Relaxed structures from a DFT study of an adlayer of tmeda on Ni(111)

They can include metastable forms and reference structures, such as a clean host or a free molecule. Learned potentials proposed many of the starting structures, and made any amorphous part.

A slab (C6H16N2Ni100, net moment 64.1 μB), relaxed in rev-vdW-DF2 with the first 50 atoms held:
124
Lattice="12.3637 0 0 -6.1818 10.7072 0 0 0 27.5" pbc="T T F"
Ni 0 0 6
Ni 2.473 0 6
Ni 4.946 0 6
Ni 7.418 0 6
Ni 9.891 0 6
Ni -1.236 2.141 6
Ni 1.236 2.141 6
Ni 3.709 2.141 6
Ni 6.182 2.141 6
Ni 8.655 2.141 6
Ni -2.473 4.283 6
Ni 0 4.283 6
Ni 2.473 4.283 6
Ni 4.946 4.283 6
Ni 7.418 4.283 6
Ni -3.709 6.424 6
Ni -1.236 6.424 6
Ni 1.236 6.424 6
Ni 3.709 6.424 6
Ni 6.182 6.424 6
Ni -4.946 8.566 6
Ni -2.473 8.566 6
Ni 0 8.566 6
Ni 2.473 8.566 6
Ni 4.946 8.566 6
Ni 0 1.428 8.019
Ni 2.473 1.428 8.019
Ni 4.946 1.428 8.019
Ni 7.418 1.428 8.019
Ni 9.891 1.428 8.019
Ni -1.236 3.569 8.019
Ni 1.236 3.569 8.019
Ni 3.709 3.569 8.019
Ni 6.182 3.569 8.019
Ni 8.655 3.569 8.019
Ni -2.473 5.71 8.019
Ni 0 5.71 8.019
Ni 2.473 5.71 8.019
Ni 4.946 5.71 8.019
Ni 7.418 5.71 8.019
Ni -3.709 7.852 8.019
Ni -1.236 7.852 8.019
Ni 1.236 7.852 8.019
Ni 3.709 7.852 8.019
Ni 6.182 7.852 8.019
Ni -4.946 9.993 8.019
Ni -2.473 9.993 8.019
Ni 0 9.993 8.019
Ni 2.473 9.993 8.019
Ni 4.946 9.993 8.019
Ni 1.238 0.714 10.029
Ni 3.707 0.711 10.014
Ni 8.655 0.716 10.029
Ni 11.129 0.714 10.034
Ni 4.957 2.848 10.047
Ni -0.002 2.856 10.027
Ni 9.887 2.857 10.032
Ni -1.23 4.995 10.032
Ni 6.186 5 10.017
Ni 8.659 4.995 10.029
Ni -2.468 7.135 10.032
Ni 0.002 7.132 10.027
Ni 2.471 7.139 10.02
Ni 4.949 7.138 10.025
Ni 7.424 7.139 10.032
Ni -3.707 9.276 10.032
Ni -1.234 9.276 10.023
Ni 1.234 9.282 10.026
Ni 3.711 9.28 10.033
Ni 6.185 9.279 10.034
Ni 6.181 0.736 10.065
Ni 7.399 2.846 10.075
Ni 2.471 2.873 10.053
Ni 1.258 4.982 10.075
Ni 3.695 4.987 10.051
Ni 9.89 0.003 12.035
Ni 12.358 -0.001 12.035
Ni 1.217 2.13 12.013
Ni 3.694 2.115 11.977
Ni 8.661 2.142 12.026
Ni 11.12 2.142 12.034
Ni -2.472 4.286 12.034
Ni -0.011 4.279 12.026
Ni 4.967 4.312 11.979
Ni 7.43 4.306 12.017
Ni -3.707 6.43 12.034
Ni -1.236 6.424 12.033
Ni 1.23 6.435 12.011
Ni 6.186 6.44 12.027
Ni 3.713 6.452 11.997
Ni -4.947 8.568 12.034
Ni -2.475 8.561 12.032
Ni -0.002 8.564 12.024
Ni 2.469 8.575 12.025
Ni 4.945 8.573 12.034
Ni -3.719 10.699 12.027
Ni -1.252 10.685 11.998
Ni 1.245 10.705 12.01
Ni 6.163 2.162 12.271
Ni 2.493 4.266 12.27
H 3.858 1.895 14.125
H 4.798 4.53 14.122
N 5.918 2.161 14.409
N 2.738 4.266 14.408
H 5.459 0.085 14.463
H 3.199 6.342 14.462
H 7.201 0.477 14.557
H 1.456 5.951 14.556
H 1.877 2.335 14.703
H 6.778 4.093 14.704
C 4.511 2.472 14.813
H 7.903 2.727 14.83
H 0.753 3.701 14.829
C 4.145 3.954 14.812
C 6.197 0.783 14.886
C 2.459 5.644 14.885
C 6.887 3.065 15.075
C 1.769 3.363 15.073
H 4.347 2.058 15.829
H 4.309 4.37 15.826
H 6.142 0.748 15.992
H 2.514 5.679 15.991
H 6.746 3.041 16.173
H 1.909 3.386 16.172

A slab (C6H16N2Ni100, net moment 64.1 μB), relaxed in rev-vdW-DF2 with the first 50 atoms held:
124
Lattice="12.3637 0 0 -6.1818 10.7072 0 0 0 27.5" pbc="T T F"
Ni 0 0 6
Ni 2.473 0 6
Ni 4.946 0 6
Ni 7.418 0 6
Ni 9.891 0 6
Ni -1.236 2.141 6
Ni 1.236 2.141 6
Ni 3.709 2.141 6
Ni 6.182 2.141 6
Ni 8.655 2.141 6
Ni -2.473 4.283 6
Ni 0 4.283 6
Ni 2.473 4.283 6
Ni 4.946 4.283 6
Ni 7.418 4.283 6
Ni -3.709 6.424 6
Ni -1.236 6.424 6
Ni 1.236 6.424 6
Ni 3.709 6.424 6
Ni 6.182 6.424 6
Ni -4.946 8.566 6
Ni -2.473 8.566 6
Ni 0 8.566 6
Ni 2.473 8.566 6
Ni 4.946 8.566 6
Ni 0 1.428 8.019
Ni 2.473 1.428 8.019
Ni 4.946 1.428 8.019
Ni 7.418 1.428 8.019
Ni 9.891 1.428 8.019
Ni -1.236 3.569 8.019
Ni 1.236 3.569 8.019
Ni 3.709 3.569 8.019
Ni 6.182 3.569 8.019
Ni 8.655 3.569 8.019
Ni -2.473 5.71 8.019
Ni 0 5.71 8.019
Ni 2.473 5.71 8.019
Ni 4.946 5.71 8.019
Ni 7.418 5.71 8.019
Ni -3.709 7.852 8.019
Ni -1.236 7.852 8.019
Ni 1.236 7.852 8.019
Ni 3.709 7.852 8.019
Ni 6.182 7.852 8.019
Ni -4.946 9.993 8.019
Ni -2.473 9.993 8.019
Ni 0 9.993 8.019
Ni 2.473 9.993 8.019
Ni 4.946 9.993 8.019
Ni 1.24 0.714 10.032
Ni 3.713 0.725 10.028
Ni 8.657 0.715 10.012
Ni 11.132 0.716 10.029
Ni 0.006 2.856 10.031
Ni 2.486 2.851 10.027
Ni 9.893 2.857 10.026
Ni -1.239 4.995 10.032
Ni 1.239 4.994 10.021
Ni 8.646 4.99 10.035
Ni -2.474 7.135 10.031
Ni -0.007 7.134 10.023
Ni 2.468 7.134 10.012
Ni 4.949 7.139 10.014
Ni 7.423 7.137 10.026
Ni -3.705 9.282 10.031
Ni -1.237 9.28 10.024
Ni 1.231 9.275 10.015
Ni 3.708 9.277 10.024
Ni 6.186 9.281 10.032
Ni 6.178 0.736 10.054
Ni 7.399 2.845 10.068
Ni 3.729 4.981 10.055
Ni 6.167 4.986 10.068
Ni 4.975 2.872 10.171
Ni 0 0.003 12.034
Ni 2.464 -0.001 12.032
Ni -1.234 2.143 12.029
Ni 1.229 2.139 12.035
Ni 3.685 2.134 12.046
Ni 8.675 2.143 11.997
Ni -0.011 4.284 12.029
Ni 2.446 4.272 11.996
Ni 7.415 4.28 12.029
Ni 9.885 4.285 12.035
Ni -1.244 6.423 12.032
Ni 1.221 6.429 12.006
Ni 8.65 6.422 12.031
Ni 3.692 6.461 11.974
Ni 6.188 6.454 12
Ni -4.945 8.574 12.031
Ni -2.481 8.558 12.03
Ni -0.006 8.557 12.02
Ni 2.467 8.566 12.019
Ni 4.944 8.578 12.023
Ni -1.259 10.686 11.999
Ni 1.25 10.674 11.973
Ni 3.72 10.702 12.008
Ni 6.196 2.08 12.327
Ni 4.922 4.344 12.325
H 7.993 0.219 14.26
H 3.139 6.21 14.267
H 8.548 1.915 14.425
H 2.586 4.514 14.434
N 6.434 1.657 14.452
N 4.7 4.773 14.454
H 5.388 6.768 14.487
H -0.436 10.369 14.491
H 4.46 0.864 14.698
H 6.675 5.567 14.695
C 7.802 1.179 14.766
H 4.137 2.799 14.784
H 6.999 3.631 14.779
C 3.332 5.25 14.773
C 5.497 0.625 14.961
C 5.638 5.806 14.958
C 6.272 2.925 15.206
C 4.865 3.506 15.208
H 7.908 1.035 15.861
H 3.23 5.394 15.867
H 5.596 0.531 16.061
H 5.541 5.903 16.058
H 6.578 2.732 16.254
H 4.562 3.699 16.257

A slab (C12H32N4Ni100, net moment 63.8 μB), relaxed in rev-vdW-DF2 with the first 50 atoms held:
148
Lattice="12.3637 0 0 -6.1818 10.7072 0 0 0 27.5" pbc="T T F"
Ni 0 0 6
Ni 2.473 0 6
Ni 4.946 0 6
Ni 7.418 0 6
Ni 9.891 0 6
Ni -1.236 2.141 6
Ni 1.236 2.141 6
Ni 3.709 2.141 6
Ni 6.182 2.141 6
Ni 8.655 2.141 6
Ni -2.473 4.283 6
Ni 0 4.283 6
Ni 2.473 4.283 6
Ni 4.946 4.283 6
Ni 7.418 4.283 6
Ni -3.709 6.424 6
Ni -1.236 6.424 6
Ni 1.236 6.424 6
Ni 3.709 6.424 6
Ni 6.182 6.424 6
Ni -4.946 8.566 6
Ni -2.473 8.566 6
Ni 0 8.566 6
Ni 2.473 8.566 6
Ni 4.946 8.566 6
Ni 0 1.428 8.019
Ni 2.473 1.428 8.019
Ni 4.946 1.428 8.019
Ni 7.418 1.428 8.019
Ni 9.891 1.428 8.019
Ni -1.236 3.569 8.019
Ni 1.236 3.569 8.019
Ni 3.709 3.569 8.019
Ni 6.182 3.569 8.019
Ni 8.655 3.569 8.019
Ni -2.473 5.71 8.019
Ni 0 5.71 8.019
Ni 2.473 5.71 8.019
Ni 4.946 5.71 8.019
Ni 7.418 5.71 8.019
Ni -3.709 7.852 8.019
Ni -1.236 7.852 8.019
Ni 1.236 7.852 8.019
Ni 3.709 7.852 8.019
Ni 6.182 7.852 8.019
Ni -4.946 9.993 8.019
Ni -2.473 9.993 8.019
Ni 0 9.993 8.019
Ni 2.473 9.993 8.019
Ni 4.946 9.993 8.019
Ni 1.24 0.709 10.015
Ni 6.168 0.709 10.05
Ni 8.655 0.709 10.016
Ni -0.018 2.844 10.048
Ni 9.909 2.842 10.047
Ni 2.47 2.856 10.005
Ni 4.946 2.874 10.044
Ni 7.425 2.858 10.008
Ni -1.236 5.008 10.042
Ni 1.238 5 10.009
Ni 8.655 4.999 10.008
Ni 2.471 7.137 10.02
Ni 4.948 7.14 10.023
Ni 7.421 7.137 10.018
Ni -3.703 9.272 10.026
Ni 1.232 9.271 10.023
Ni 3.711 9.279 10.029
Ni 6.182 9.278 10.025
Ni 3.725 0.706 10.053
Ni 11.127 0.73 10.065
Ni 3.728 4.99 10.058
Ni 6.166 4.991 10.064
Ni -2.449 7.133 10.067
Ni -0.021 7.13 10.069
Ni -1.234 9.305 10.078
Ni 1.249 2.132 11.991
Ni 8.641 2.13 12.001
Ni 3.684 2.16 11.98
Ni 6.205 2.164 11.976
Ni 0.024 4.28 11.98
Ni 2.456 4.285 11.993
Ni 7.432 4.288 12.004
Ni 9.867 4.275 11.974
Ni 1.248 6.427 12.015
Ni 3.708 6.449 12.002
Ni 6.184 6.448 12.018
Ni 8.635 6.428 12
Ni -4.945 8.566 12.03
Ni -2.474 8.576 12.025
Ni -0.004 8.565 12.025
Ni 2.469 8.564 12.03
Ni 4.944 8.571 12.035
Ni -3.717 10.698 12.012
Ni 1.245 10.697 11.998
Ni 3.696 10.692 12.019
Ni 6.187 10.691 12.003
Ni 11.117 2.135 12.25
Ni 4.939 0.057 12.269
Ni 4.955 4.297 12.252
Ni -1.231 6.378 12.264
H 6.327 2.085 14.112
H 9.743 4.34 14.113
H 3.608 2.583 14.187
H 0.098 3.844 14.184
N -1.154 2.199 14.432
N 4.862 4.228 14.434
H 12.027 0.244 14.518
N 5.09 0.445 14.51
H 0.863 1.564 14.45
H 2.846 4.863 14.453
N -1.383 5.981 14.512
H 4.045 6.182 14.523
H -3.403 6.611 14.503
H 0.928 10.521 14.506
H -2.205 7.913 14.626
H -0.271 9.219 14.626
H 9.109 2.406 14.701
H 6.962 4.018 14.704
H 9.731 0.747 14.784
H 6.341 5.678 14.787
H 3.016 0.736 14.85
C -0.104 1.258 14.879
C 5.541 1.821 14.853
C 4.435 2.869 14.869
C -0.728 3.557 14.867
C -1.834 4.605 14.854
C 3.813 5.169 14.882
H 0.69 5.689 14.855
C -2.444 6.898 14.963
H 0.14 7.358 14.966
H -2.616 9.775 14.963
C -0.032 10.234 14.964
C 9.94 1.788 15.068
C 6.132 4.637 15.071
C 3.835 0.101 15.205
C -0.13 6.324 15.208
H 6.031 1.79 15.85
H 4.013 2.944 15.894
H -0.304 3.481 15.892
H -2.324 4.634 15.851
H -0.039 1.256 15.988
H 3.748 5.169 15.991
H -2.539 6.874 16.07
H 0.06 10.258 16.071
H 10.014 1.864 16.173
H 6.058 4.561 16.176
H 3.949 0.205 16.305
H -0.244 6.221 16.308

A slab (C12H32N4Ni100, net moment 63.9 μB), relaxed in rev-vdW-DF2 with the first 50 atoms held:
148
Lattice="12.3637 0 0 -6.1818 10.7072 0 0 0 27.5" pbc="T T F"
Ni 0 0 6
Ni 2.473 0 6
Ni 4.946 0 6
Ni 7.418 0 6
Ni 9.891 0 6
Ni -1.236 2.141 6
Ni 1.236 2.141 6
Ni 3.709 2.141 6
Ni 6.182 2.141 6
Ni 8.655 2.141 6
Ni -2.473 4.283 6
Ni 0 4.283 6
Ni 2.473 4.283 6
Ni 4.946 4.283 6
Ni 7.418 4.283 6
Ni -3.709 6.424 6
Ni -1.236 6.424 6
Ni 1.236 6.424 6
Ni 3.709 6.424 6
Ni 6.182 6.424 6
Ni -4.946 8.566 6
Ni -2.473 8.566 6
Ni 0 8.566 6
Ni 2.473 8.566 6
Ni 4.946 8.566 6
Ni 0 1.428 8.019
Ni 2.473 1.428 8.019
Ni 4.946 1.428 8.019
Ni 7.418 1.428 8.019
Ni 9.891 1.428 8.019
Ni -1.236 3.569 8.019
Ni 1.236 3.569 8.019
Ni 3.709 3.569 8.019
Ni 6.182 3.569 8.019
Ni 8.655 3.569 8.019
Ni -2.473 5.71 8.019
Ni 0 5.71 8.019
Ni 2.473 5.71 8.019
Ni 4.946 5.71 8.019
Ni 7.418 5.71 8.019
Ni -3.709 7.852 8.019
Ni -1.236 7.852 8.019
Ni 1.236 7.852 8.019
Ni 3.709 7.852 8.019
Ni 6.182 7.852 8.019
Ni -4.946 9.993 8.019
Ni -2.473 9.993 8.019
Ni 0 9.993 8.019
Ni 2.473 9.993 8.019
Ni 4.946 9.993 8.019
Ni 1.237 0.711 10.011
Ni 3.713 0.71 10.025
Ni 6.187 0.711 10.028
Ni 11.127 0.706 10.009
Ni 9.879 2.85 10.042
Ni -0.002 2.872 10.045
Ni 2.479 2.857 10.016
Ni 4.953 2.855 10.021
Ni 3.706 5.001 10.028
Ni 6.182 4.998 10.015
Ni 8.653 5.002 10.009
Ni -2.471 7.138 10.02
Ni 0.005 7.141 10.027
Ni 2.472 7.134 10.037
Ni 4.942 7.135 10.029
Ni -1.235 9.28 10.03
Ni 1.242 9.282 10.031
Ni 3.708 9.277 10.024
Ni 8.656 0.734 10.072
Ni 7.439 2.844 10.064
Ni -1.22 4.99 10.051
Ni 1.215 4.987 10.073
Ni 7.417 7.159 10.063
Ni -3.725 9.267 10.064
Ni 6.198 9.263 10.064
Ni -0.004 0.008 11.996
Ni 2.484 0.015 12
Ni 4.946 0.002 12.036
Ni 1.252 2.135 11.982
Ni 3.715 2.144 12.022
Ni 6.17 2.135 12.01
Ni 11.132 2.112 11.973
Ni 2.479 4.284 12.007
Ni 4.941 4.279 12.013
Ni 7.405 4.303 11.995
Ni 9.869 4.306 11.975
Ni -3.705 6.426 12.008
Ni -1.238 6.444 12.008
Ni 1.232 6.434 12.03
Ni 6.172 6.418 12.01
Ni -2.459 8.568 12.014
Ni 0.001 8.572 12.037
Ni 2.467 8.566 12.037
Ni 4.927 8.561 12.016
Ni 1.227 10.701 12.029
Ni 3.716 10.687 12.015
Ni 3.7 6.423 12.054
Ni 8.676 2.144 12.265
Ni -0.035 4.274 12.255
Ni 7.415 8.569 12.295
H -0.959 2.143 14.123
H 9.594 4.253 14.146
H 6.387 6.248 14.253
N 8.807 2.337 14.433
H 1.413 2.635 14.436
N -0.165 4.055 14.42
H -3.874 10.536 14.405
H 7.247 3.765 14.467
H 1.922 4.341 14.514
H 5.325 8.637 14.489
N -4.936 8.699 14.483
H -5.655 10.691 14.486
H 6.708 2.066 14.568
H 4.965 4.34 14.638
H -2.853 8.424 14.642
H 10.053 0.631 14.712
H -1.407 5.759 14.719
H -3.798 6.92 14.718
H 8.311 0.332 14.835
C -1.125 2.987 14.828
C 9.771 3.403 14.839
H 0.337 6.058 14.823
C 7.475 2.78 14.902
C 1.174 3.619 14.869
C -4.789 10.122 14.86
C -3.774 7.97 15.038
C 9.108 1.045 15.089
C -0.458 5.345 15.084
C 6.152 8.226 15.098
C 6.02 6.714 15.196
N 4.646 6.274 15.396
C 4.627 4.831 15.567
H -0.837 2.631 15.839
H 3.606 4.494 15.778
H 9.497 3.748 15.858
H 7.465 2.853 16.009
H 1.204 3.553 15.977
H 6.672 6.331 16.02
H -4.728 10.22 15.964
H -3.77 8.029 16.146
H 6.086 8.667 16.114
H 9.157 1.169 16.19
H -0.496 5.217 16.186
H 3.87 8.021 16.29
H 5.281 4.5 16.409
C 3.969 6.946 16.494
H 2.955 6.533 16.593
H 4.494 6.816 17.471

A slab (C12H32N4Ni100, net moment 63.8 μB), relaxed in rev-vdW-DF2 with the first 50 atoms held:
148
Lattice="12.3637 0 0 -6.1818 10.7072 0 0 0 27.5" pbc="T T F"
Ni 0 0 6
Ni 2.473 0 6
Ni 4.946 0 6
Ni 7.418 0 6
Ni 9.891 0 6
Ni -1.236 2.141 6
Ni 1.236 2.141 6
Ni 3.709 2.141 6
Ni 6.182 2.141 6
Ni 8.655 2.141 6
Ni -2.473 4.283 6
Ni 0 4.283 6
Ni 2.473 4.283 6
Ni 4.946 4.283 6
Ni 7.418 4.283 6
Ni -3.709 6.424 6
Ni -1.236 6.424 6
Ni 1.236 6.424 6
Ni 3.709 6.424 6
Ni 6.182 6.424 6
Ni -4.946 8.566 6
Ni -2.473 8.566 6
Ni 0 8.566 6
Ni 2.473 8.566 6
Ni 4.946 8.566 6
Ni 0 1.428 8.019
Ni 2.473 1.428 8.019
Ni 4.946 1.428 8.019
Ni 7.418 1.428 8.019
Ni 9.891 1.428 8.019
Ni -1.236 3.569 8.019
Ni 1.236 3.569 8.019
Ni 3.709 3.569 8.019
Ni 6.182 3.569 8.019
Ni 8.655 3.569 8.019
Ni -2.473 5.71 8.019
Ni 0 5.71 8.019
Ni 2.473 5.71 8.019
Ni 4.946 5.71 8.019
Ni 7.418 5.71 8.019
Ni -3.709 7.852 8.019
Ni -1.236 7.852 8.019
Ni 1.236 7.852 8.019
Ni 3.709 7.852 8.019
Ni 6.182 7.852 8.019
Ni -4.946 9.993 8.019
Ni -2.473 9.993 8.019
Ni 0 9.993 8.019
Ni 2.473 9.993 8.019
Ni 4.946 9.993 8.019
Ni 1.237 0.71 10.02
Ni 3.713 0.715 10.029
Ni 6.181 0.714 10.028
Ni 8.656 0.71 10.025
Ni -0.016 2.847 10.049
Ni 2.478 2.854 10.022
Ni 7.42 2.854 10.017
Ni -1.237 5.008 10.042
Ni 1.244 4.997 10.012
Ni 8.649 4.996 10.006
Ni 2.472 7.139 10.022
Ni 4.944 7.142 10.022
Ni 7.417 7.14 10.013
Ni -3.707 9.274 10.024
Ni -1.233 9.277 10.026
Ni 1.235 9.273 10.03
Ni 3.71 9.283 10.032
Ni 6.178 9.283 10.026
Ni 11.126 0.737 10.074
Ni 9.905 2.844 10.05
Ni 4.946 2.874 10.074
Ni 3.73 4.989 10.067
Ni 6.163 4.988 10.062
Ni -2.453 7.125 10.059
Ni -0.018 7.124 10.069
Ni 1.246 2.132 11.994
Ni 3.701 2.131 12.036
Ni 6.194 2.135 12.013
Ni 8.634 2.131 12.011
Ni 0.027 4.291 11.978
Ni 2.465 4.28 12.008
Ni 7.419 4.274 12.003
Ni 9.859 4.287 11.973
Ni 1.254 6.427 12.011
Ni 3.706 6.447 12.011
Ni 6.176 6.449 12.002
Ni 8.626 6.427 11.986
Ni -2.475 8.576 12.007
Ni 0.002 8.57 12.024
Ni 2.47 8.57 12.037
Ni 4.941 8.576 12.036
Ni 7.413 8.57 12.024
Ni -3.713 10.697 12.022
Ni -1.232 10.702 12.031
Ni 1.236 10.701 12.028
Ni 3.697 10.703 12.029
Ni 6.183 10.7 12.013
Ni -1.251 2.17 12.261
Ni 4.942 4.288 12.301
Ni -1.235 6.401 12.262
H 3.802 1.865 14.03
H 0.1 4.027 14.142
H 9.731 4.532 14.128
H -0.889 10.482 14.335
N -1.157 2.38 14.433
N -1.381 6.18 14.434
H 6.033 6.232 14.428
H -3.404 6.824 14.448
H 0.859 1.734 14.464
N 4.987 4.387 14.512
H -2.196 8.13 14.55
H 12.015 0.425 14.575
H 2.868 4.496 14.647
H 7.067 4.78 14.56
H 3.71 6.059 14.636
H 6.095 2.632 14.675
H 9.106 2.604 14.708
H 0.713 5.952 14.741
H 9.72 0.946 14.831
C -0.72 3.75 14.838
C -1.819 4.809 14.833
H 0.106 7.613 14.835
C -0.109 1.448 14.902
C 6.129 5.243 14.904
C -2.437 7.113 14.889
H -3.439 10.442 14.921
C 3.755 5.028 15.019
C 9.936 1.993 15.086
C 4.039 2.104 15.117
C -0.12 6.571 15.101
C 5.212 3.069 15.17
C 5.416 0.109 15.401
H 6.351 0.683 15.454
H 3.131 2.57 15.53
H -2.272 4.871 15.845
C 3.077 0.071 15.932
N 4.282 0.887 15.869
H -0.28 3.686 15.856
H -0.041 1.48 16.01
H 6.156 5.364 16.008
H -2.513 7.093 15.997
H -0.657 9.92 16.029
H 3.753 5.045 16.129
H 10.016 2.097 16.188
H 5.461 3.246 16.238
H -0.215 6.48 16.203
H 2.262 0.648 16.394
H -2.915 9.888 16.549

A slab (C12H32N4Ni100, net moment 63.8 μB), relaxed in rev-vdW-DF2 with the first 50 atoms held:
148
Lattice="12.3637 0 0 -6.1818 10.7072 0 0 0 27.5" pbc="T T F"
Ni 0 0 6
Ni 2.473 0 6
Ni 4.946 0 6
Ni 7.418 0 6
Ni 9.891 0 6
Ni -1.236 2.141 6
Ni 1.236 2.141 6
Ni 3.709 2.141 6
Ni 6.182 2.141 6
Ni 8.655 2.141 6
Ni -2.473 4.283 6
Ni 0 4.283 6
Ni 2.473 4.283 6
Ni 4.946 4.283 6
Ni 7.418 4.283 6
Ni -3.709 6.424 6
Ni -1.236 6.424 6
Ni 1.236 6.424 6
Ni 3.709 6.424 6
Ni 6.182 6.424 6
Ni -4.946 8.566 6
Ni -2.473 8.566 6
Ni 0 8.566 6
Ni 2.473 8.566 6
Ni 4.946 8.566 6
Ni 0 1.428 8.019
Ni 2.473 1.428 8.019
Ni 4.946 1.428 8.019
Ni 7.418 1.428 8.019
Ni 9.891 1.428 8.019
Ni -1.236 3.569 8.019
Ni 1.236 3.569 8.019
Ni 3.709 3.569 8.019
Ni 6.182 3.569 8.019
Ni 8.655 3.569 8.019
Ni -2.473 5.71 8.019
Ni 0 5.71 8.019
Ni 2.473 5.71 8.019
Ni 4.946 5.71 8.019
Ni 7.418 5.71 8.019
Ni -3.709 7.852 8.019
Ni -1.236 7.852 8.019
Ni 1.236 7.852 8.019
Ni 3.709 7.852 8.019
Ni 6.182 7.852 8.019
Ni -4.946 9.993 8.019
Ni -2.473 9.993 8.019
Ni 0 9.993 8.019
Ni 2.473 9.993 8.019
Ni 4.946 9.993 8.019
Ni 1.238 0.71 10.02
Ni 3.713 0.716 10.029
Ni 6.181 0.715 10.027
Ni 8.656 0.71 10.025
Ni -0.016 2.848 10.049
Ni 2.478 2.854 10.022
Ni 7.421 2.855 10.017
Ni -1.237 5.009 10.042
Ni 1.244 4.997 10.012
Ni 8.649 4.996 10.006
Ni 2.473 7.139 10.022
Ni 4.944 7.143 10.021
Ni 7.417 7.14 10.013
Ni -3.706 9.274 10.024
Ni -1.233 9.278 10.026
Ni 1.236 9.274 10.029
Ni 3.71 9.284 10.032
Ni 6.179 9.283 10.026
Ni 11.126 0.737 10.074
Ni 9.906 2.844 10.05
Ni 4.946 2.874 10.073
Ni 3.73 4.989 10.067
Ni 6.163 4.989 10.062
Ni -2.452 7.126 10.058
Ni -0.017 7.124 10.069
Ni 1.247 2.133 11.994
Ni 3.702 2.133 12.036
Ni 6.195 2.136 12.012
Ni 8.635 2.132 12.011
Ni 0.028 4.292 11.978
Ni 2.466 4.28 12.008
Ni 7.421 4.275 12.002
Ni 9.86 4.288 11.973
Ni 1.255 6.428 12.011
Ni 3.707 6.448 12.011
Ni 6.176 6.45 12.001
Ni 8.627 6.428 11.985
Ni -4.95 8.571 12.024
Ni -2.475 8.577 12.006
Ni 0.003 8.571 12.023
Ni 2.471 8.57 12.036
Ni 4.941 8.577 12.035
Ni -3.712 10.698 12.022
Ni -1.231 10.702 12.031
Ni 1.237 10.702 12.028
Ni 3.698 10.704 12.029
Ni 6.183 10.701 12.013
Ni -1.25 2.171 12.262
Ni 4.944 4.29 12.299
Ni -1.234 6.402 12.261
H 3.816 1.873 14.023
H 0.103 4.031 14.14
H 9.733 4.538 14.129
H -0.864 10.494 14.325
N -1.155 2.385 14.433
N -1.377 6.185 14.432
H 6.037 6.241 14.424
H -3.399 6.832 14.447
H 0.862 1.738 14.462
N 4.994 4.394 14.509
H -2.19 8.136 14.546
H 12.017 0.43 14.576
H 2.875 4.499 14.646
H 7.073 4.791 14.555
H 3.714 6.063 14.634
H 6.108 2.642 14.672
H 9.109 2.61 14.709
H 0.717 5.957 14.737
H 9.722 0.952 14.833
C -0.718 3.756 14.838
C -1.816 4.815 14.833
H 0.111 7.617 14.83
C -0.107 1.453 14.903
C 6.135 5.252 14.9
C -2.431 7.119 14.887
H -3.415 10.444 14.898
C 3.761 5.033 15.018
C 9.939 1.998 15.088
C 4.053 2.11 15.112
C -0.115 6.575 15.097
C 5.223 3.077 15.167
C 5.436 0.119 15.393
H 6.368 0.696 15.452
H 3.143 2.572 15.526
H -2.267 4.878 15.846
C 3.095 0.07 15.913
N 4.297 0.89 15.859
H -0.276 3.692 15.854
H -0.037 1.486 16.01
H 6.162 5.374 16.003
H -2.506 7.101 15.995
H -0.636 9.927 16.018
H 3.761 5.05 16.128
H 10.02 2.103 16.189
H 5.471 3.254 16.236
H -0.209 6.485 16.199
H 2.275 0.641 16.372
H -2.897 9.885 16.527
